Relaxed crystal structures

LaTh2CuAs4 (I-42d), relaxed in r2SCAN:
{"group": "I-42d", "cell": {"a": 9.402, "c": 8.691}, "sites": [["La", "4a", 0, 0, 0], ["Cu", "4b", 0, 0, 0.5], ["Th", "8d", 0.6583, 0.25, 0.125], ["As", "16e", 0.9317, 0.1753, 0.303]]}

La3CuAs2Te2 (Fdd2), relaxed in r2SCAN:
{"group": "Fdd2", "cell": {"a": 14.167, "b": 13.74, "c": 9.04}, "sites": [["La", "8a", 0, 0, 0], ["Cu", "8a", 0, 0, 0.4481], ["La", "16b", 0.4489, 0.7924, 0.0888], ["As", "16b", 0.0589, 0.1243, 0.2769], ["Te", "16b", 0.117, 0.9465, 0.6727]]}

HfCuPS (P3m1), relaxed in r2SCAN:
{"group": "P3m1", "cell": {"a": 3.736, "c": 5.915}, "sites": [["Hf", "1a", 0, 0, 0], ["P", "1c", "2/3", "1/3", 0.2465], ["Cu", "1b", "1/3", "2/3", 0.3593], ["S", "1b", "1/3", "2/3", 0.7504]]}

ZrCuPS (P3m1), relaxed in r2SCAN:
{"group": "P3m1", "cell": {"a": 3.761, "c": 5.925}, "sites": [["Zr", "1a", 0, 0, 0], ["P", "1c", "2/3", "1/3", 0.2503], ["Cu", "1b", "1/3", "2/3", 0.358], ["S", "1b", "1/3", "2/3", 0.7474]]}

ZrCuPS (Pnma), relaxed in r2SCAN:
{"group": "Pnma", "cell": {"a": 12.776, "b": 3.76, "c": 6.093}, "sites": [["Zr", "4c", 0.1228, 0.25, -0.01], ["Cu", "4c", 0.4608, 0.25, 0.1326], ["P", "4c", 0.9512, 0.25, 0.751], ["S", "4c", 0.2901, 0.25, 0.2638]]}

CuInP4 (F222), relaxed in r2SCAN:
{"group": "F222", "cell": {"a": 10.337, "b": 10.62, "c": 4.271}, "sites": [["Cu", "4a", 0, 0, 0], ["In", "4c", 0.25, 0.25, 0.25], ["P", "16k", 0.1514, 0.0846, 0.6472]]}

CuAlAs4 (P41), relaxed in r2SCAN:
{"group": "P4_1", "cell": {"a": 5.33, "c": 19.129}, "sites": [["Cu", "4a", 0.1425, 0.1441, 0.051], ["Al", "4a", 0.6379, 0.6637, 0.9467], ["As", "4a", -0.0103, 0.4683, 0.1226], ["As", "4a", 0.9897, 0.5256, 0.8706], ["As", "4a", 0.8296, 0.8285, 0.0556], ["As", "4a", 0.3035, 0.3321, 0.9497]]}

ThCuPSe (P3m1), relaxed in r2SCAN:
{"group": "P3m1", "cell": {"a": 4.099, "c": 6.407}, "sites": [["Th", "1a", 0, 0, 0], ["P", "1c", "2/3", "1/3", 0.2536], ["Cu", "1b", "1/3", "2/3", 0.3367], ["Se", "1b", "1/3", "2/3", 0.7263]]}
